Relaxed structures: R-3 CaPdF6(11-20) on Pm-3m BaSnO3(100)

2 cells of CaPdF6(11-20) on 5 of BaSnO3(100), with [1-10-1] along [011]; the film is strained by +2.6% and −3.5% in the plane and −0.4% along its normal. The learned potential PET-MAD placed the film on the substrate, for up to three pairs of terminations. DFT then relaxed up to 6 Å on each side of the interface, with the rest of the substrate held and the rest of the film rigid, and the same atoms of each slab alone.

The interface (25 Ba, 16 Ca, 96 F, 75 O, 16 Pd and 25 Sn atoms), relaxed in r2SCAN+rVV10:
253
Lattice="4.1233 4.1233 0 -12.3698 8.2465 0 0 0 53.76" pbc="T T F"
Sn -2.063 2.06 6.592
O -0.001 2.059 6.574
Sn 2.06 2.06 6.592
O -6.182 4.121 6.574
O -2.059 4.122 6.574
O 2.064 4.122 6.574
O -8.248 6.182 6.574
Sn -6.187 6.184 6.592
O -4.124 6.182 6.574
Sn -2.063 6.184 6.592
O -0.001 6.182 6.574
O -10.306 8.245 6.574
O -6.182 8.245 6.574
O -8.248 10.306 6.574
Sn -6.187 10.307 6.592
O -2.062 2.061 8.618
O 2.062 2.061 8.618
Ba -4.125 4.12 8.565
Ba -0.002 4.12 8.565
Ba 4.122 4.12 8.565
O -6.185 6.184 8.618
O -2.062 6.184 8.618
Ba -8.248 8.243 8.565
Ba -4.125 8.243 8.565
O -6.185 10.307 8.618
Sn -2.061 2.06 10.68
O 0.001 2.061 10.674
O -6.183 4.122 10.675
O -2.059 4.122 10.675
O 2.064 4.122 10.675
O -8.246 6.184 10.674
Sn -6.184 6.183 10.68
O -4.123 6.185 10.674
Sn -2.061 6.183 10.68
O 0.001 6.184 10.674
O -10.306 8.245 10.675
O -6.183 8.245 10.675
Sn -10.307 10.306 10.68
O -8.246 10.308 10.674
Sn -6.184 10.306 10.68
Ba 0 0 12.735
O -2.062 2.062 12.735
O 2.062 2.062 12.735
Ba -4.123 4.123 12.735
Ba 0 4.123 12.735
O -6.185 6.185 12.735
O -2.062 6.185 12.735
Ba -8.246 8.246 12.735
Ba -4.123 8.246 12.735
O -6.185 10.308 12.735
Sn -2.062 2.062 14.796
O 0 2.062 14.796
Sn 2.062 2.062 14.796
O -6.185 4.123 14.796
O -2.062 4.123 14.796
O 2.062 4.123 14.796
O -8.247 6.185 14.796
Sn -6.185 6.185 14.796
O -4.123 6.185 14.796
Sn -2.062 6.185 14.796
O 0 6.185 14.796
O -10.308 8.246 14.796
O -6.185 8.246 14.796
O -8.246 10.308 14.796
Sn -6.185 10.308 14.796
Ba 0 0 16.858
O -2.062 2.062 16.858
O 2.062 2.062 16.858
Ba -4.123 4.123 16.858
Ba 0 4.123 16.858
O -6.185 6.185 16.858
O -2.062 6.185 16.858
Ba -8.246 8.246 16.858
Ba -4.123 8.246 16.858
O -6.185 10.308 16.858
Sn -2.062 2.062 18.92
O 0 2.062 18.92
Sn 2.062 2.062 18.92
O -6.185 4.123 18.92
O -2.062 4.123 18.92
O 2.062 4.123 18.92
O -8.247 6.185 18.92
Sn -6.185 6.185 18.92
O -4.123 6.185 18.92
Sn -2.062 6.185 18.92
O 0 6.185 18.92
O -10.308 8.246 18.92
O -6.185 8.246 18.92
O -8.246 10.308 18.92
Sn -6.185 10.308 18.92
O -2.043 2.04 20.967
O 2.054 2.054 20.978
Ba -4.132 4.125 20.991
Ba 0.002 4.117 20.988
O -6.173 6.149 20.979
O -2.097 6.216 20.973
Ba -8.255 8.242 20.989
Ba -4.132 8.244 20.985
O -6.2 10.323 20.972
Ba -8.248 12.365 20.987
O -2.062 4.113 22.919
O -0.004 6.196 22.929
O -6.195 8.242 22.945
Sn -2.077 2.064 23.049
O -0.01 2.052 23.041
Sn 2.052 2.059 23.048
O 2.061 4.122 23.028
O -8.267 6.182 22.982
Sn -2.057 6.17 23.042
O -10.307 8.232 23.05
O -8.253 10.296 23.026
Sn -6.205 6.182 23.054
O -4.134 6.175 23.09
O -2.078 8.238 23.113
Sn -6.198 10.293 23.06
O -1.949 5.974 25.028
O -2.146 2.115 25.06
Ba 4.12 4.119 25.074
O -6.315 6.315 25.059
Ba -8.332 8.273 25.127
Ba -4.185 8.253 25.066
O -6.181 10.215 25.094
O -10.293 10.298 25.062
Ba 0.033 4.088 25.16
Ba -4.116 4.15 25.187
F -2.141 8.153 26.844
F -4.193 6.315 27.04
F -10.078 8.093 27.403
F 0.146 3.055 27.554
F 3.578 4.172 27.583
F -1.767 5.664 28.029
Pd -2.972 7.162 28.246
F -4.251 8.665 28.312
Pd 0.9 1.001 28.425
Ca -5.662 10.421 28.865
F -7.436 9.044 28.988
F -3.151 3.231 29.317
Ca -0.91 3.833 29.312
F -10.064 10.22 29.321
F -5.892 3.947 29.434
F -0.479 1.628 29.738
F -3.801 6.257 29.722
F -7.383 11.559 29.68
F -6.869 6.811 30.013
F 1.198 4.733 30.074
F -9.235 7.648 30.537
F -1.029 5.712 30.592
Ca 3.032 3.532 30.722
Pd -7.544 8.422 30.824
Pd -3.414 2.307 30.985
Ca -5.396 5.43 30.981
F -5.833 9.28 31.119
F -1.686 3.136 31.483
F -8.286 9.97 31.661
F 1.01 2.64 31.887
F -4.069 3.903 31.859
F -3.239 8.828 31.876
F -2.524 6.255 32.459
F -7.669 7.603 32.549
F -10.773 8.293 32.463
F -0.903 0.707 32.616
F 0.53 5.494 32.628
F -5.049 6.929 32.645
Pd 0.691 1.46 33.361
Ca -1.37 4.552 33.361
Ca -9.617 6.613 33.361
Pd -3.432 7.645 33.361
F -5.942 4.262 34.079
F -10.065 10.447 34.079
F -0.229 2.862 34.273
F -4.352 9.047 34.273
F -3.206 3.653 34.375
F -7.329 9.838 34.375
F -3.658 6.482 34.867
F -11.905 8.543 34.867
F 1.608 5.21 34.965
F -6.639 7.272 34.965
F -0.924 5.879 35.159
F -9.17 7.94 35.159
Pd -3.432 2.491 35.88
Ca 2.753 3.521 35.88
Ca -5.494 5.583 35.88
Pd -7.556 8.676 35.88
F -1.819 3.231 36.598
F -5.942 9.416 36.598
F -4.352 3.893 36.792
F -8.475 10.078 36.792
F 0.918 2.622 36.893
F -3.206 8.807 36.893
F 0.465 5.451 37.385
F -7.781 7.513 37.385
F -2.516 6.241 37.484
F -10.762 8.303 37.484
F -0.924 0.725 37.677
F -5.047 6.909 37.677
Pd 0.691 1.46 38.398
Ca -1.37 4.552 38.398
Ca -9.617 6.613 38.398
Pd -3.432 7.645 38.398
F -5.942 4.262 39.117
F -10.065 10.447 39.117
F -0.229 2.862 39.311
F -4.352 9.047 39.311
F -3.206 3.653 39.412
F -7.329 9.838 39.412
F -3.658 6.482 39.904
F -11.905 8.543 39.904
F 1.608 5.21 40.003
F -6.639 7.272 40.003
F -0.924 5.879 40.196
F -9.17 7.94 40.196
Pd -3.432 2.491 40.917
Ca 2.753 3.521 40.917
Ca -5.494 5.583 40.917
Pd -7.556 8.676 40.917
F -1.819 3.231 41.635
F -5.942 9.416 41.635
F -4.367 3.882 41.837
F -8.49 10.067 41.837
F 0.993 2.553 41.995
F -3.13 8.738 41.995
F 0.474 5.418 42.399
F -7.773 7.48 42.399
F -2.501 6.151 42.579
F -10.747 8.213 42.579
F -0.845 0.707 42.706
F -4.968 6.892 42.706
Pd 0.757 1.397 43.492
Ca -1.322 4.463 43.476
Ca -9.569 6.525 43.476
Pd -3.367 7.582 43.492
F -5.872 4.148 44.251
F -9.995 10.333 44.251
F -0.039 2.867 44.425
F -4.163 9.052 44.425
F -3.206 3.712 44.525
F -7.329 9.896 44.525
F 1.894 5.284 44.802
F -6.353 7.346 44.802
F -3.647 6.466 45.045
F -11.894 8.527 45.045
F -0.741 5.735 45.189
F -8.988 7.796 45.189
Pd -3.226 2.37 45.898
Ca 2.721 3.488 45.927
Ca -5.525 5.55 45.927
Pd -7.349 8.555 45.898
F -1.645 3.103 46.597
F -5.769 9.287 46.597
F -4.322 3.69 46.855
F -8.445 9.875 46.855
F 1.124 4.991 47.118
F -7.123 7.053 47.118

The strained slab of R-3 CaPdF6(11-20) alone (16 Ca, 96 F and 16 Pd atoms), relaxed in r2SCAN+rVV10:
128
Lattice="4.1233 4.1233 0 -12.3698 8.2465 0 0 0 33.6" pbc="T T F"
F 0.97 2.171 6.584
F -2.511 6.414 7.32
F -3.929 9.089 7.322
F 3.233 4.63 7.57
F -5.219 6.716 7.728
F -10.639 8.061 7.729
Pd 0.649 1.345 8.225
Pd -3.67 7.527 8.409
Ca -1.743 4.637 8.573
Ca -9.455 6.422 8.634
F -0.423 2.894 8.711
F -10.152 10.454 8.997
F -3.475 3.398 9.153
F -6.207 4.218 9.165
F -7.388 9.76 9.282
F -3.564 6.019 9.623
F -4.775 8.516 9.599
F 0.319 0.473 9.944
F -7.093 7.092 9.859
F 1.39 5.144 9.95
F -9.368 8.017 10.218
F -1.075 5.792 10.307
Ca 2.7 3.496 10.699
Ca -5.575 5.636 10.74
Pd -3.563 2.477 10.839
Pd -7.689 8.669 10.833
F -1.925 3.323 11.357
F -6.033 9.378 11.507
F -4.432 3.956 11.679
F -8.437 10.146 11.748
F 0.843 2.664 11.848
F -3.256 8.829 11.839
F -2.584 6.243 12.406
F -7.888 7.555 12.364
F -10.796 8.316 12.429
F 0.42 5.603 12.45
F -0.989 0.716 12.576
F -5.111 6.91 12.558
Pd 0.615 1.451 13.315
Ca -1.446 4.543 13.315
Ca -9.693 6.605 13.315
Pd -3.508 7.636 13.315
F -6.018 4.253 14.034
F -10.141 10.438 14.034
F -0.305 2.854 14.228
F -4.428 9.039 14.228
F -3.282 3.644 14.329
F -7.405 9.829 14.329
F -3.734 6.473 14.821
F -11.981 8.535 14.821
F 1.532 5.202 14.92
F -6.715 7.263 14.92
F -1 5.87 15.113
F -9.246 7.931 15.113
Pd -3.508 2.482 15.834
Ca 2.677 3.512 15.834
Ca -5.57 5.574 15.834
Pd -7.632 8.667 15.834
F -1.895 3.223 16.552
F -6.018 9.408 16.552
F -4.428 3.885 16.746
F -8.551 10.069 16.746
F 0.842 2.614 16.847
F -3.282 8.799 16.847
F 0.389 5.442 17.339
F -7.857 7.504 17.339
F -2.592 6.232 17.438
F -10.838 8.294 17.438
F -1 0.716 17.632
F -5.123 6.901 17.632
Pd 0.615 1.451 18.353
Ca -1.446 4.543 18.352
Ca -9.693 6.605 18.352
Pd -3.508 7.636 18.353
F -6.018 4.253 19.071
F -10.141 10.438 19.071
F -0.305 2.854 19.265
F -4.428 9.039 19.265
F -3.282 3.644 19.366
F -7.405 9.829 19.366
F -3.734 6.473 19.858
F -11.981 8.535 19.858
F 1.532 5.202 19.957
F -6.715 7.263 19.957
F -1 5.87 20.15
F -9.246 7.931 20.15
Pd -3.508 2.482 20.871
Ca 2.677 3.512 20.871
Ca -5.57 5.574 20.871
Pd -7.632 8.667 20.871
F -1.895 3.223 21.589
F -6.018 9.408 21.589
F -4.443 3.873 21.791
F -8.566 10.058 21.791
F 0.917 2.544 21.95
F -3.206 8.729 21.95
F 0.398 5.41 22.353
F -7.849 7.471 22.353
F -2.577 6.142 22.534
F -10.823 8.204 22.534
F -0.921 0.698 22.661
F -5.044 6.883 22.661
Pd 0.681 1.388 23.446
Ca -1.398 4.455 23.43
Ca -9.645 6.516 23.43
Pd -3.442 7.573 23.446
F -5.948 4.14 24.205
F -10.072 10.325 24.205
F -0.115 2.858 24.379
F -4.239 9.043 24.379
F -3.282 3.703 24.479
F -7.405 9.888 24.479
F 1.818 5.275 24.756
F -6.429 7.337 24.756
F -3.723 6.457 24.999
F -11.97 8.519 24.999
F -0.817 5.726 25.143
F -9.064 7.788 25.143
Pd -3.302 2.361 25.852
Ca 2.645 3.48 25.881
Ca -5.601 5.541 25.881
Pd -7.425 8.546 25.852
F -1.721 3.094 26.551
F -5.845 9.279 26.551
F -4.398 3.682 26.809
F -8.521 9.867 26.809
F 1.048 4.982 27.072
F -7.199 7.044 27.072

The interface (25 Ba, 16 Ca, 96 F, 75 O, 16 Pd and 25 Sn atoms), relaxed in r2SCAN+rVV10:
253
Lattice="4.1233 4.1233 0 -12.3698 8.2465 0 0 0 53.76" pbc="T T F"
O -2.065 2.06 6.709
O 2.059 2.06 6.709
O -6.188 6.183 6.709
O -2.065 6.183 6.709
O -6.188 10.307 6.709
Ba -4.122 4.122 6.833
Ba 0.001 4.122 6.833
Ba -12.368 8.245 6.833
Ba -8.245 8.245 6.833
Ba -4.122 8.245 6.833
Sn -2.063 2.059 8.748
Sn 2.061 2.059 8.748
Sn -6.186 6.183 8.748
Sn -2.063 6.183 8.748
Sn -6.186 10.306 8.748
O 0 2.06 8.769
O -2.061 4.122 8.769
O 2.062 4.122 8.769
O -8.246 6.183 8.769
O -4.123 6.183 8.769
O 0 6.183 8.769
O -10.308 8.245 8.769
O -6.184 8.245 8.769
O -2.061 8.245 8.769
O -8.247 10.306 8.769
O -2.063 2.062 10.818
O 2.061 2.062 10.818
Ba -4.126 4.12 10.847
Ba -0.003 4.12 10.847
Ba 4.121 4.12 10.847
O -6.186 6.185 10.818
O -2.063 6.185 10.818
Ba -8.249 8.244 10.847
Ba -4.126 8.244 10.847
O -6.186 10.309 10.818
Sn -2.062 2.062 12.882
O 0 2.062 12.882
Sn 2.062 2.062 12.882
O -6.185 4.123 12.882
O -2.062 4.123 12.882
O 2.062 4.123 12.882
O -8.247 6.185 12.882
Sn -6.185 6.185 12.882
O -4.123 6.185 12.882
Sn -2.062 6.185 12.882
O 0 6.185 12.882
O -10.308 8.246 12.882
O -6.185 8.246 12.882
O -8.246 10.308 12.882
Sn -6.185 10.308 12.882
Ba 0 0 14.943
O -2.062 2.062 14.943
O 2.062 2.062 14.943
Ba -4.123 4.123 14.943
Ba 0 4.123 14.943
O -6.185 6.185 14.943
O -2.062 6.185 14.943
Ba -8.246 8.246 14.943
Ba -4.123 8.246 14.943
O -6.185 10.308 14.943
Sn -2.062 2.062 17.005
O 0 2.062 17.005
Sn 2.062 2.062 17.005
O -6.185 4.123 17.005
O -2.062 4.123 17.005
O 2.062 4.123 17.005
O -8.247 6.185 17.005
Sn -6.185 6.185 17.005
O -4.123 6.185 17.005
Sn -2.062 6.185 17.005
O 0 6.185 17.005
O -10.308 8.246 17.005
O -6.185 8.246 17.005
O -8.246 10.308 17.005
Sn -6.185 10.308 17.005
Ba 0 0 19.067
O -2.062 2.062 19.067
O 2.062 2.062 19.067
Ba -4.123 4.123 19.067
Ba 0 4.123 19.067
O -6.185 6.185 19.067
O -2.062 6.185 19.067
Ba -8.246 8.246 19.067
Ba -4.123 8.246 19.067
O -6.185 10.308 19.067
O -4.122 6.186 21.047
Sn -2.041 2.054 21.134
O 0.019 2.052 21.088
O -6.168 4.114 21.056
O -2.046 4.11 21.118
O -8.242 6.175 21.108
Sn -6.178 6.177 21.112
Sn -2.063 6.18 21.107
O -10.3 8.259 21.104
O -6.211 8.256 21.146
Sn -10.313 10.298 21.145
Sn -6.175 10.313 21.133
O 2.079 4.101 21.174
O 0.024 6.152 21.171
O -8.264 10.329 21.186
O -6.103 6.118 23.147
O -2.137 6.221 23.129
O -1.855 2.024 23.197
Ba -4.154 4.134 23.164
Ba 0.009 4.115 23.197
Ba -8.219 8.235 23.212
Ba -4.104 8.226 23.179
O -6.18 10.438 23.175
Ba -8.214 12.325 23.226
O 1.899 1.97 23.366
O -2.12 4.108 24.961
O -0.041 6.147 24.995
O -8.223 6.176 24.974
O -6.157 8.2 25.006
O -8.151 10.25 25.124
Sn -2.17 2.086 25.209
O 2.251 4.207 25.19
Sn -6.18 6.156 25.205
Sn -2.078 6.151 25.159
O -2.05 8.209 25.177
Sn -6.11 10.248 25.221
O -4.118 6.152 25.268
Sn -10.149 10.388 25.402
O -10.37 8.207 25.718
O 0.018 2.5 25.919
F -1.185 5.128 27.237
F -6.757 6.391 27.238
F -2.231 2.43 27.289
F -5.564 9.624 27.264
F -9.933 10.327 27.378
Pd -0.508 3.274 27.694
F -3.161 7.816 27.914
Ca -10.55 8.348 28.105
F 1.064 4.166 28.379
Pd -8.031 5.423 28.363
F -0.091 1.588 28.517
F -8.707 7.137 28.926
F -4.13 5.109 29.137
Ca -2.044 5.943 29.137
F -8.335 11.649 29.13
F -1.346 3.708 29.456
F -6.622 5.625 29.597
F -4.931 8.586 29.644
F -7.464 9.251 29.834
F 0.234 6.67 29.925
F -10.085 9.642 29.996
Ca -2.013 1.377 30.255
F -1.987 7.568 30.576
Pd -8.55 10.555 30.675
Ca -6.467 7.493 30.819
Pd -4.38 4.261 30.854
F -2.643 5.087 31.275
F 2.769 3.718 31.436
F -6.989 11.428 31.36
F -5.016 5.923 31.641
F 0.037 4.586 31.695
F -8.36 6.643 31.681
F 0.64 2.006 32.247
F -8.728 9.455 32.227
F -1.824 2.624 32.297
F -3.514 8.193 32.282
F -4.534 3.388 32.526
F -6.044 8.879 32.507
Pd -0.286 3.406 33.173
Ca -2.347 6.498 33.173
Ca -10.594 8.56 33.173
Pd -4.409 9.591 33.173
F 1.328 4.147 33.892
F -6.919 6.208 33.892
F -1.206 4.809 34.086
F -9.452 6.87 34.086
F -4.183 5.599 34.187
F -8.306 11.784 34.187
F -0.512 2.243 34.679
F -4.635 8.428 34.679
F -3.493 3.033 34.778
F -7.616 9.218 34.778
F -1.901 7.825 34.971
F -10.147 9.887 34.971
Pd -4.409 4.437 35.692
Ca 1.776 5.467 35.692
Ca -6.471 7.529 35.692
Pd -8.533 10.622 35.692
F -2.796 5.178 36.41
F -6.919 11.363 36.41
F 2.918 3.778 36.604
F -5.329 5.84 36.604
F -0.059 4.569 36.705
F -8.306 6.63 36.705
F -4.635 3.274 37.197
F -8.758 9.459 37.197
F 0.631 2.002 37.296
F -3.493 8.187 37.296
F -1.901 2.671 37.49
F -6.024 8.856 37.49
Pd -0.286 3.406 38.211
Ca -2.347 6.498 38.21
Ca -10.594 8.56 38.21
Pd -4.409 9.591 38.211
F 1.328 4.147 38.929
F -6.919 6.208 38.929
F -1.206 4.809 39.123
F -9.452 6.87 39.123
F -4.183 5.599 39.224
F -8.306 11.784 39.224
F -0.512 2.243 39.716
F -4.635 8.428 39.716
F -3.493 3.033 39.815
F -7.616 9.218 39.815
F -1.901 7.825 40.008
F -10.147 9.887 40.008
Pd -4.409 4.437 40.729
Ca 1.776 5.467 40.729
Ca -6.471 7.529 40.729
Pd -8.533 10.622 40.729
F -2.796 5.178 41.447
F -6.919 11.363 41.447
F 2.903 3.766 41.649
F -5.343 5.828 41.649
F 0.016 4.499 41.808
F -8.23 6.561 41.808
F -4.627 3.241 42.211
F -8.75 9.426 42.211
F 0.646 1.913 42.392
F -3.478 8.097 42.392
F -1.822 2.653 42.519
F -5.945 8.838 42.519
Pd -0.22 3.343 43.304
Ca -2.3 6.41 43.288
Ca -10.546 8.472 43.288
Pd -4.344 9.528 43.304
F 1.397 4.033 44.063
F -6.849 6.095 44.063
F -1.016 4.813 44.237
F -9.263 6.875 44.237
F -4.183 5.658 44.337
F -8.306 11.843 44.337
F -3.207 3.107 44.614
F -7.33 9.292 44.614
F -0.501 2.227 44.857
F -4.624 8.412 44.857
F -1.718 7.681 45.001
F -9.965 9.743 45.001
Pd -4.203 4.316 45.71
Ca 1.744 5.435 45.739
Ca -6.502 7.496 45.739
Pd -8.326 10.501 45.71
F -2.622 5.049 46.409
F -6.746 11.234 46.409
F 2.948 3.575 46.667
F -5.299 5.637 46.667
F -3.976 2.814 46.93
F -8.1 8.999 46.93
